Relaxed crystal structures

TiTa4C5 (I4/m), relaxed in r2SCAN:
{"group": "I4/m", "cell": {"a": 7.021, "c": 4.434}, "sites": [["Ti", "2a", 0, 0, 0], ["Ta", "8h", 0.2018, 0.3987, 0], ["C", "2b", 0, 0, 0.5], ["C", "8h", 0.7022, 0.9014, 0]]}

TiTa4C5 (I4/mmm), relaxed in r2SCAN:
{"group": "I4/mmm", "cell": {"a": 3.142, "c": 22.158}, "sites": [["Ti", "2a", 0, 0, 0], ["Ta", "4e", 0, 0, 0.1998], ["Ta", "4e", 0, 0, 0.4025], ["C", "2b", 0, 0, 0.5], ["C", "4e", 0, 0, 0.0986], ["C", "4e", 0, 0, 0.3005]]}

TiWC2 (R-3m), relaxed in r2SCAN:
{"group": "R-3m", "cell": {"a": 3.059, "c": 15.089}, "sites": [["Ti", "3a", 0, 0, 0], ["W", "3b", 0, 0, 0.5], ["C", "6c", 0, 0, 0.2504]]}

SrCdC4 (Fmmm), relaxed in r2SCAN:
{"group": "Fmmm", "cell": {"a": 4.962, "b": 8.592, "c": 18.324}, "sites": [["Sr", "8i", 0, 0, 0.1118], ["Cd", "8h", 0, 0.3333, 0], ["C", "16m", 0, 0.167, 0.2513], ["C", "16k", 0.25, 0.0837, 0.25]]}

BaCdC4 (Fmmm), relaxed in PBEsol:
{"group": "Fmmm", "cell": {"a": 4.967, "b": 8.604, "c": 19.33}, "sites": [["Ba", "8i", 0, 0, 0.1146], ["Cd", "8h", 0, 0.3334, 0], ["C", "16m", 0, 0.1668, 0.2518], ["C", "16k", 0.25, 0.0835, 0.25]]}

BaCdC8 (Pmmm), relaxed in r2SCAN:
{"group": "Pmmm", "cell": {"a": 4.99, "b": 4.312, "c": 5.837}, "sites": [["Ba", "1a", 0, 0, 0], ["Cd", "1f", 0.5, 0.5, 0], ["C", "2n", 0, 0.3326, 0.5], ["C", "2p", 0.5, 0.3342, 0.5], ["C", "4z", 0.2502, 0.1671, 0.5]]}

Ta9Cd2C9 (I4/mmm), relaxed in r2SCAN:
{"group": "I4/mmm", "cell": {"a": 3.148, "c": 49.652}, "sites": [["C", "2a", 0, 0, 0], ["Ta", "2b", 0, 0, 0.5], ["Ta", "4e", 0, 0, 0.0444], ["C", "4e", 0, 0, 0.4547], ["C", "4e", 0, 0, 0.0895], ["Ta", "4e", 0, 0, 0.4096], ["Ta", "4e", 0, 0, 0.1342], ["C", "4e", 0, 0, 0.3649], ["C", "4e", 0, 0, 0.181], ["Ta", "4e", 0, 0, 0.3227], ["Cd", "4e", 0, 0, 0.2299]]}

Ta22Cd5C22 (I4/mmm), relaxed in r2SCAN:
{"group": "I4/mmm", "cell": {"a": 3.15, "c": 121.093}, "sites": [["Cd", "2a", 0, 0, 0], ["Cd", "4e", 0, 0, 0.4819], ["Cd", "4e", 0, 0, 0.0357], ["C", "4e", 0, 0, 0.0557], ["Ta", "4e", 0, 0, 0.4427], ["Ta", "4e", 0, 0, 0.0749], ["C", "4e", 0, 0, 0.4254], ["C", "4e", 0, 0, 0.0932], ["Ta", "4e", 0, 0, 0.4069], ["Ta", "4e", 0, 0, 0.1118], ["C", "4e", 0, 0, 0.3886], ["C", "4e", 0, 0, 0.1301], ["Ta", "4e", 0, 0, 0.3701], ["Ta", "4e", 0, 0, 0.1484], ["C", "4e", 0, 0, 0.3515], ["C", "4e", 0, 0, 0.1669], ["Ta", "4e", 0, 0, 0.3329], ["Ta", "4e", 0, 0, 0.1853], ["C", "4e", 0, 0, 0.3145], ["C", "4e", 0, 0, 0.2038], ["Ta", "4e", 0, 0, 0.2961], ["Ta", "4e", 0, 0, 0.2224], ["C", "4e", 0, 0, 0.2777], ["C", "4e", 0, 0, 0.2408], ["Ta", "4e", 0, 0, 0.2593]]}

Nb22Cd5C22 (I4/mmm), relaxed in r2SCAN:
{"group": "I4/mmm", "cell": {"a": 3.166, "c": 121.068}, "sites": [["Cd", "2a", 0, 0, 0], ["Cd", "4e", 0, 0, 0.482], ["Cd", "4e", 0, 0, 0.0353], ["C", "4e", 0, 0, 0.0551], ["Nb", "4e", 0, 0, 0.4434], ["Nb", "4e", 0, 0, 0.0743], ["C", "4e", 0, 0, 0.4261], ["C", "4e", 0, 0, 0.0926], ["Nb", "4e", 0, 0, 0.4075], ["Nb", "4e", 0, 0, 0.1113], ["C", "4e", 0, 0, 0.389], ["C", "4e", 0, 0, 0.1296], ["Nb", "4e", 0, 0, 0.3704], ["Nb", "4e", 0, 0, 0.148], ["C", "4e", 0, 0, 0.3518], ["C", "4e", 0, 0, 0.1666], ["Nb", "4e", 0, 0, 0.3333], ["Nb", "4e", 0, 0, 0.1852], ["C", "4e", 0, 0, 0.3148], ["C", "4e", 0, 0, 0.2037], ["Nb", "4e", 0, 0, 0.2964], ["Nb", "4e", 0, 0, 0.2222], ["C", "4e", 0, 0, 0.2778], ["C", "4e", 0, 0, 0.2407], ["Nb", "4e", 0, 0, 0.2592]]}

Cd12Si23C23 (P3m1), relaxed in PBEsol:
{"group": "P3m1", "cell": {"a": 3.083, "c": 88.072}, "sites": [["C", "1a", 0, 0, 0], ["Si", "1b", "1/3", "2/3", 0.0063], ["C", "1b", "1/3", "2/3", 0.028], ["Si", "1c", "2/3", "1/3", 0.035], ["C", "1c", "2/3", "1/3", 0.0565], ["Si", "1a", 0, 0, 0.0636], ["C", "1a", 0, 0, 0.085], ["Si", "1b", "1/3", "2/3", 0.0921], ["C", "1b", "1/3", "2/3", 0.1136], ["Si", "1c", "2/3", "1/3", 0.1207], ["C", "1c", "2/3", "1/3", 0.1421], ["Si", "1a", 0, 0, 0.1492], ["C", "1a", 0, 0, 0.1707], ["Si", "1b", "1/3", "2/3", 0.1778], ["C", "1b", "1/3", "2/3", 0.1992], ["Si", "1c", "2/3", "1/3", 0.2063], ["C", "1c", "2/3", "1/3", 0.2278], ["Si", "1a", 0, 0, 0.2349], ["C", "1a", 0, 0, 0.2563], ["Si", "1b", "1/3", "2/3", 0.2634], ["C", "1b", "1/3", "2/3", 0.2849], ["Si", "1c", "2/3", "1/3", 0.292], ["C", "1c", "2/3", "1/3", 0.3134], ["Si", "1a", 0, 0, 0.3206], ["C", "1a", 0, 0, 0.342], ["Si", "1b", "1/3", "2/3", 0.3491], ["C", "1b", "1/3", "2/3", 0.3706], ["Si", "1c", "2/3", "1/3", 0.3777], ["C", "1c", "2/3", "1/3", 0.3991], ["Si", "1a", 0, 0, 0.4062], ["C", "1a", 0, 0, 0.4277], ["Si", "1b", "1/3", "2/3", 0.4348], ["C", "1b", "1/3", "2/3", 0.4562], ["Si", "1c", "2/3", "1/3", 0.4633], ["C", "1c", "2/3", "1/3", 0.4848], ["Si", "1a", 0, 0, 0.4919], ["C", "1a", 0, 0, 0.5133], ["Si", "1b", "1/3", "2/3", 0.5204], ["C", "1b", "1/3", "2/3", 0.5419], ["Si", "1c", "2/3", "1/3", 0.549], ["C", "1c", "2/3", "1/3", 0.5704], ["Si", "1a", 0, 0, 0.5775], ["C", "1a", 0, 0, 0.599], ["Si", "1b", "1/3", "2/3", 0.6061], ["C", "1b", "1/3", "2/3", 0.6276], ["Si", "1c", "2/3", "1/3", 0.6347], ["Cd", "1c", "2/3", "1/3", 0.6641], ["Cd", "1a", 0, 0, 0.6916], ["Cd", "1c", "2/3", "1/3", 0.7196], ["Cd", "1a", 0, 0, 0.7479], ["Cd", "1c", "2/3", "1/3", 0.7764], ["Cd", "1a", 0, 0, 0.8052], ["Cd", "1c", "2/3", "1/3", 0.834], ["Cd", "1a", 0, 0, 0.8628], ["Cd", "1c", "2/3", "1/3", 0.8914], ["Cd", "1a", 0, 0, 0.9197], ["Cd", "1c", "2/3", "1/3", 0.9476], ["Cd", "1a", 0, 0, 0.975]]}

Cd3Si8C8 (P3m1), relaxed in PBEsol:
{"group": "P3m1", "cell": {"a": 3.086, "c": 82.621}, "sites": [["C", "1a", 0, 0, 0], ["Si", "1b", "1/3", "2/3", 0.0067], ["C", "1b", "1/3", "2/3", 0.0298], ["Si", "1c", "2/3", "1/3", 0.0373], ["C", "1c", "2/3", "1/3", 0.0602], ["Si", "1a", 0, 0, 0.0677], ["C", "1a", 0, 0, 0.0906], ["Si", "1b", "1/3", "2/3", 0.0982], ["C", "1b", "1/3", "2/3", 0.121], ["Si", "1c", "2/3", "1/3", 0.1286], ["C", "1c", "2/3", "1/3", 0.1515], ["Si", "1a", 0, 0, 0.159], ["C", "1a", 0, 0, 0.1819], ["Si", "1b", "1/3", "2/3", 0.1894], ["C", "1b", "1/3", "2/3", 0.2123], ["Si", "1c", "2/3", "1/3", 0.2199], ["C", "1c", "2/3", "1/3", 0.2427], ["Si", "1a", 0, 0, 0.2503], ["C", "1a", 0, 0, 0.2732], ["Si", "1b", "1/3", "2/3", 0.2807], ["C", "1b", "1/3", "2/3", 0.3036], ["Si", "1c", "2/3", "1/3", 0.3112], ["C", "1c", "2/3", "1/3", 0.334], ["Si", "1a", 0, 0, 0.3416], ["C", "1a", 0, 0, 0.3645], ["Si", "1b", "1/3", "2/3", 0.372], ["C", "1b", "1/3", "2/3", 0.3949], ["Si", "1c", "2/3", "1/3", 0.4025], ["C", "1c", "2/3", "1/3", 0.4253], ["Si", "1a", 0, 0, 0.4329], ["C", "1a", 0, 0, 0.4558], ["Si", "1b", "1/3", "2/3", 0.4633], ["C", "1b", "1/3", "2/3", 0.4862], ["Si", "1c", "2/3", "1/3", 0.4938], ["C", "1c", "2/3", "1/3", 0.5166], ["Si", "1a", 0, 0, 0.5242], ["C", "1a", 0, 0, 0.5471], ["Si", "1b", "1/3", "2/3", 0.5546], ["C", "1b", "1/3", "2/3", 0.5775], ["Si", "1c", "2/3", "1/3", 0.5851], ["C", "1c", "2/3", "1/3", 0.6079], ["Si", "1a", 0, 0, 0.6155], ["C", "1a", 0, 0, 0.6384], ["Si", "1b", "1/3", "2/3", 0.6459], ["C", "1b", "1/3", "2/3", 0.6688], ["Si", "1c", "2/3", "1/3", 0.6764], ["C", "1c", "2/3", "1/3", 0.6993], ["Si", "1a", 0, 0, 0.7068], ["Cd", "1a", 0, 0, 0.7381], ["Cd", "1b", "1/3", "2/3", 0.7672], ["Cd", "1a", 0, 0, 0.7967], ["Cd", "1b", "1/3", "2/3", 0.8263], ["Cd", "1a", 0, 0, 0.856], ["Cd", "1b", "1/3", "2/3", 0.8856], ["Cd", "1a", 0, 0, 0.9152], ["Cd", "1b", "1/3", "2/3", 0.9445], ["Cd", "1a", 0, 0, 0.9734]]}

Cd8Si25C25 (P3m1), relaxed in PBEsol:
{"group": "P3m1", "cell": {"a": 3.086, "c": 82.718}, "sites": [["C", "1a", 0, 0, 0], ["Si", "1b", "1/3", "2/3", 0.0067], ["C", "1b", "1/3", "2/3", 0.0298], ["Si", "1c", "2/3", "1/3", 0.0372], ["C", "1c", "2/3", "1/3", 0.0601], ["Si", "1a", 0, 0, 0.0676], ["C", "1a", 0, 0, 0.0905], ["Si", "1b", "1/3", "2/3", 0.098], ["C", "1b", "1/3", "2/3", 0.1209], ["Si", "1c", "2/3", "1/3", 0.1284], ["C", "1c", "2/3", "1/3", 0.1513], ["Si", "1a", 0, 0, 0.1588], ["C", "1a", 0, 0, 0.1817], ["Si", "1b", "1/3", "2/3", 0.1892], ["C", "1b", "1/3", "2/3", 0.2121], ["Si", "1c", "2/3", "1/3", 0.2196], ["C", "1c", "2/3", "1/3", 0.2425], ["Si", "1a", 0, 0, 0.25], ["C", "1a", 0, 0, 0.2729], ["Si", "1b", "1/3", "2/3", 0.2804], ["C", "1b", "1/3", "2/3", 0.3033], ["Si", "1c", "2/3", "1/3", 0.3108], ["C", "1c", "2/3", "1/3", 0.3337], ["Si", "1a", 0, 0, 0.3412], ["C", "1a", 0, 0, 0.3641], ["Si", "1b", "1/3", "2/3", 0.3716], ["C", "1b", "1/3", "2/3", 0.3945], ["Si", "1c", "2/3", "1/3", 0.402], ["C", "1c", "2/3", "1/3", 0.4249], ["Si", "1a", 0, 0, 0.4324], ["C", "1a", 0, 0, 0.4553], ["Si", "1b", "1/3", "2/3", 0.4628], ["C", "1b", "1/3", "2/3", 0.4857], ["Si", "1c", "2/3", "1/3", 0.4932], ["C", "1c", "2/3", "1/3", 0.5161], ["Si", "1a", 0, 0, 0.5236], ["C", "1a", 0, 0, 0.5465], ["Si", "1b", "1/3", "2/3", 0.554], ["C", "1b", "1/3", "2/3", 0.5769], ["Si", "1c", "2/3", "1/3", 0.5844], ["C", "1c", "2/3", "1/3", 0.6072], ["Si", "1a", 0, 0, 0.6148], ["C", "1a", 0, 0, 0.6376], ["Si", "1b", "1/3", "2/3", 0.6452], ["C", "1b", "1/3", "2/3", 0.668], ["Si", "1c", "2/3", "1/3", 0.6756], ["C", "1c", "2/3", "1/3", 0.6984], ["Si", "1a", 0, 0, 0.706], ["C", "1a", 0, 0, 0.7289], ["Si", "1b", "1/3", "2/3", 0.7364], ["Cd", "1b", "1/3", "2/3", 0.7676], ["Cd", "1a", 0, 0, 0.7967], ["Cd", "1b", "1/3", "2/3", 0.8262], ["Cd", "1a", 0, 0, 0.8559], ["Cd", "1b", "1/3", "2/3", 0.8855], ["Cd", "1a", 0, 0, 0.9151], ["Cd", "1b", "1/3", "2/3", 0.9445], ["Cd", "1a", 0, 0, 0.9734]]}

Cd3Si8C8 (P3m1), relaxed in r2SCAN:
{"group": "P3m1", "cell": {"a": 3.083, "c": 83.968}, "sites": [["C", "1a", 0, 0, 0], ["Si", "1b", "1/3", "2/3", 0.0066], ["C", "1b", "1/3", "2/3", 0.0293], ["Si", "1c", "2/3", "1/3", 0.0367], ["C", "1c", "2/3", "1/3", 0.0592], ["Si", "1a", 0, 0, 0.0667], ["C", "1a", 0, 0, 0.0892], ["Si", "1b", "1/3", "2/3", 0.0966], ["C", "1b", "1/3", "2/3", 0.1191], ["Si", "1c", "2/3", "1/3", 0.1266], ["C", "1c", "2/3", "1/3", 0.1491], ["Si", "1a", 0, 0, 0.1565], ["C", "1a", 0, 0, 0.179], ["Si", "1b", "1/3", "2/3", 0.1865], ["C", "1b", "1/3", "2/3", 0.209], ["Si", "1c", "2/3", "1/3", 0.2164], ["C", "1c", "2/3", "1/3", 0.2389], ["Si", "1a", 0, 0, 0.2464], ["C", "1a", 0, 0, 0.2689], ["Si", "1b", "1/3", "2/3", 0.2763], ["C", "1b", "1/3", "2/3", 0.2988], ["Si", "1c", "2/3", "1/3", 0.3063], ["C", "1c", "2/3", "1/3", 0.3288], ["Si", "1a", 0, 0, 0.3362], ["C", "1a", 0, 0, 0.3587], ["Si", "1b", "1/3", "2/3", 0.3662], ["C", "1b", "1/3", "2/3", 0.3887], ["Si", "1c", "2/3", "1/3", 0.3961], ["C", "1c", "2/3", "1/3", 0.4186], ["Si", "1a", 0, 0, 0.4261], ["C", "1a", 0, 0, 0.4485], ["Si", "1b", "1/3", "2/3", 0.456], ["C", "1b", "1/3", "2/3", 0.4785], ["Si", "1c", "2/3", "1/3", 0.486], ["C", "1c", "2/3", "1/3", 0.5084], ["Si", "1a", 0, 0, 0.5159], ["C", "1a", 0, 0, 0.5384], ["Si", "1b", "1/3", "2/3", 0.5458], ["C", "1b", "1/3", "2/3", 0.5683], ["Si", "1c", "2/3", "1/3", 0.5758], ["C", "1c", "2/3", "1/3", 0.5983], ["Si", "1a", 0, 0, 0.6057], ["C", "1a", 0, 0, 0.6282], ["Si", "1b", "1/3", "2/3", 0.6357], ["C", "1b", "1/3", "2/3", 0.6582], ["Si", "1c", "2/3", "1/3", 0.6657], ["C", "1c", "2/3", "1/3", 0.6882], ["Si", "1a", 0, 0, 0.6956], ["Cd", "1a", 0, 0, 0.7267], ["Cd", "1b", "1/3", "2/3", 0.7563], ["Cd", "1a", 0, 0, 0.7866], ["Cd", "1b", "1/3", "2/3", 0.8178], ["Cd", "1a", 0, 0, 0.8501], ["Cd", "1b", "1/3", "2/3", 0.8825], ["Cd", "1a", 0, 0, 0.9136], ["Cd", "1b", "1/3", "2/3", 0.944], ["Cd", "1a", 0, 0, 0.9735]]}

Cd3Si8C8 (P3m1), relaxed in r2SCAN:
{"group": "P3m1", "cell": {"a": 3.083, "c": 111.838}, "sites": [["C", "1a", 0, 0, 0], ["Si", "1b", "1/3", "2/3", 0.0049], ["C", "1b", "1/3", "2/3", 0.022], ["Si", "1c", "2/3", "1/3", 0.0275], ["C", "1c", "2/3", "1/3", 0.0445], ["Si", "1a", 0, 0, 0.05], ["C", "1a", 0, 0, 0.0669], ["Si", "1b", "1/3", "2/3", 0.0725], ["C", "1b", "1/3", "2/3", 0.0894], ["Si", "1c", "2/3", "1/3", 0.095], ["C", "1c", "2/3", "1/3", 0.1119], ["Si", "1a", 0, 0, 0.1175], ["C", "1a", 0, 0, 0.1344], ["Si", "1b", "1/3", "2/3", 0.14], ["C", "1b", "1/3", "2/3", 0.1569], ["Si", "1c", "2/3", "1/3", 0.1625], ["C", "1c", "2/3", "1/3", 0.1794], ["Si", "1a", 0, 0, 0.185], ["C", "1a", 0, 0, 0.2019], ["Si", "1b", "1/3", "2/3", 0.2075], ["C", "1b", "1/3", "2/3", 0.2243], ["Si", "1c", "2/3", "1/3", 0.2299], ["C", "1c", "2/3", "1/3", 0.2468], ["Si", "1a", 0, 0, 0.2524], ["C", "1a", 0, 0, 0.2693], ["Si", "1b", "1/3", "2/3", 0.2749], ["C", "1b", "1/3", "2/3", 0.2918], ["Si", "1c", "2/3", "1/3", 0.2974], ["C", "1c", "2/3", "1/3", 0.3143], ["Si", "1a", 0, 0, 0.3199], ["C", "1a", 0, 0, 0.3368], ["Si", "1b", "1/3", "2/3", 0.3424], ["C", "1b", "1/3", "2/3", 0.3593], ["Si", "1c", "2/3", "1/3", 0.3649], ["C", "1c", "2/3", "1/3", 0.3818], ["Si", "1a", 0, 0, 0.3874], ["C", "1a", 0, 0, 0.4042], ["Si", "1b", "1/3", "2/3", 0.4098], ["C", "1b", "1/3", "2/3", 0.4267], ["Si", "1c", "2/3", "1/3", 0.4323], ["C", "1c", "2/3", "1/3", 0.4492], ["Si", "1a", 0, 0, 0.4548], ["C", "1a", 0, 0, 0.4717], ["Si", "1b", "1/3", "2/3", 0.4773], ["C", "1b", "1/3", "2/3", 0.4942], ["Si", "1c", "2/3", "1/3", 0.4998], ["C", "1c", "2/3", "1/3", 0.5167], ["Si", "1a", 0, 0, 0.5223], ["C", "1a", 0, 0, 0.5392], ["Si", "1b", "1/3", "2/3", 0.5448], ["C", "1b", "1/3", "2/3", 0.5617], ["Si", "1c", "2/3", "1/3", 0.5673], ["C", "1c", "2/3", "1/3", 0.5841], ["Si", "1a", 0, 0, 0.5897], ["C", "1a", 0, 0, 0.6066], ["Si", "1b", "1/3", "2/3", 0.6122], ["C", "1b", "1/3", "2/3", 0.6291], ["Si", "1c", "2/3", "1/3", 0.6347], ["C", "1c", "2/3", "1/3", 0.6516], ["Si", "1a", 0, 0, 0.6572], ["C", "1a", 0, 0, 0.6741], ["Si", "1b", "1/3", "2/3", 0.6797], ["C", "1b", "1/3", "2/3", 0.6966], ["Si", "1c", "2/3", "1/3", 0.7022], ["Cd", "1c", "2/3", "1/3", 0.7255], ["Cd", "1a", 0, 0, 0.7476], ["Cd", "1c", "2/3", "1/3", 0.7702], ["Cd", "1a", 0, 0, 0.7932], ["Cd", "1c", "2/3", "1/3", 0.8166], ["Cd", "1a", 0, 0, 0.8404], ["Cd", "1c", "2/3", "1/3", 0.8643], ["Cd", "1a", 0, 0, 0.8884], ["Cd", "1c", "2/3", "1/3", 0.9122], ["Cd", "1a", 0, 0, 0.9354], ["Cd", "1c", "2/3", "1/3", 0.9581], ["Cd", "1a", 0, 0, 0.9801]]}

Cd3Si8C8 (P-3m1), relaxed in r2SCAN:
{"group": "P-3m1", "cell": {"a": 3.082, "c": 84.269}, "sites": [["C", "2c", 0, 0, 0.0096], ["Si", "2d", "1/3", "2/3", 0.0173], ["C", "2d", "1/3", "2/3", 0.0397], ["Si", "2d", "2/3", "1/3", 0.0471], ["C", "2d", "2/3", "1/3", 0.0695], ["Si", "2c", 0, 0, 0.077], ["C", "2c", 0, 0, 0.0994], ["Si", "2d", "1/3", "2/3", 0.1068], ["C", "2d", "1/3", "2/3", 0.1292], ["Si", "2d", "2/3", "1/3", 0.1367], ["C", "2d", "2/3", "1/3", 0.159], ["Si", "2c", 0, 0, 0.1665], ["C", "2c", 0, 0, 0.1889], ["Si", "2d", "1/3", "2/3", 0.1964], ["C", "2d", "1/3", "2/3", 0.2187], ["Si", "2d", "2/3", "1/3", 0.2262], ["C", "2d", "2/3", "1/3", 0.2486], ["Si", "2c", 0, 0, 0.256], ["C", "2c", 0, 0, 0.2784], ["Si", "2d", "1/3", "2/3", 0.2859], ["C", "2d", "1/3", "2/3", 0.3083], ["Si", "2d", "2/3", "1/3", 0.3157], ["C", "2d", "2/3", "1/3", 0.3381], ["Si", "2c", 0, 0, 0.3456], ["Cd", "2c", 0, 0, 0.3766], ["Cd", "2d", "1/3", "2/3", 0.406], ["Cd", "2c", 0, 0, 0.4362], ["Cd", "2d", "1/3", "2/3", 0.4674], ["Cd", "1b", 0, 0, 0.5]]}
